Relaxed crystal structures

Sn5Te6 (R-3m), relaxed in r2SCAN:
{"group": "R-3m", "cell": {"a": 4.375, "c": 65.178}, "sites": [["Sn", "3a", 0, 0, 0], ["Sn", "6c", 0, 0, 0.275], ["Sn", "6c", 0, 0, 0.4515], ["Te", "6c", 0, 0, 0.0843], ["Te", "6c", 0, 0, 0.191], ["Te", "6c", 0, 0, 0.3612]]}

Sn5Te6 (C2/m), relaxed in r2SCAN:
{"group": "C2/m", "cell": {"a": 7.606, "b": 13.219, "c": 7.656, "beta": 109.51}, "sites": [["Sn", "2c", 0, 0, 0.5], ["Sn", "4g", 0, 0.1606, 0], ["Sn", "4h", 0, 0.3255, 0.5], ["Te", "4i", 0.248, 0, 0.2507], ["Te", "8j", 0.2494, 0.3336, 0.2484]]}

SnTe (R3m), relaxed in r2SCAN:
{"group": "R3m", "cell": {"a": 4.491, "c": 11.287}, "sites": [["Sn", "3a", 0, 0, 0], ["Te", "3a", 0, 0, 0.4784]]}

TlLaTe4 (P4/nbm), relaxed in r2SCAN:
{"group": "P4/nbm", "origin": 2, "cell": {"a": 7.016, "c": 8.744}, "sites": [["Tl", "2a", 0.25, 0.25, 0], ["La", "2b", 0.25, 0.25, 0.5], ["Te", "8m", 0.1094, 0.8906, 0.2753]]}

Ho5Os2Te2 (Cmce), relaxed in r2SCAN:
{"group": "Cmce", "cell": {"a": 15.764, "b": 7.69, "c": 7.643}, "sites": [["Ho", "4a", 0, 0, 0], ["Ho", "16g", 0.1185, 0.1747, 0.3272], ["Os", "8f", 0, 0.1157, 0.6132], ["Te", "8d", 0.2113, 0, 0]]}

Ho5Os2Te2 (Cmcm), relaxed in r2SCAN:
{"group": "Cmcm", "cell": {"a": 4.285, "b": 15.353, "c": 15.133}, "sites": [["Ho", "8f", 0, 0.8718, 0.0671], ["Ho", "8f", 0, 0.6576, 0.1229], ["Ho", "4c", 0, 0.3182, 0.25], ["Os", "8f", 0, 0.2574, 0.0718], ["Te", "4c", 0, -0.0228, 0.25], ["Te", "4b", 0, 0.5, 0]]}

Y5Fe2Te2 (Cmcm), no spin, relaxed in r2SCAN:
{"group": "Cmcm", "cell": {"a": 3.969, "b": 16.755, "c": 14.563}, "sites": [["Y", "8f", 0, 0.8796, 0.0982], ["Y", "8f", 0, 0.6436, 0.1186], ["Y", "4c", 0, 0.2628, 0.25], ["Fe", "8f", 0, 0.2496, 0.0306], ["Te", "4c", 0, 0.0528, 0.25], ["Te", "4b", 0, 0.5, 0]]}
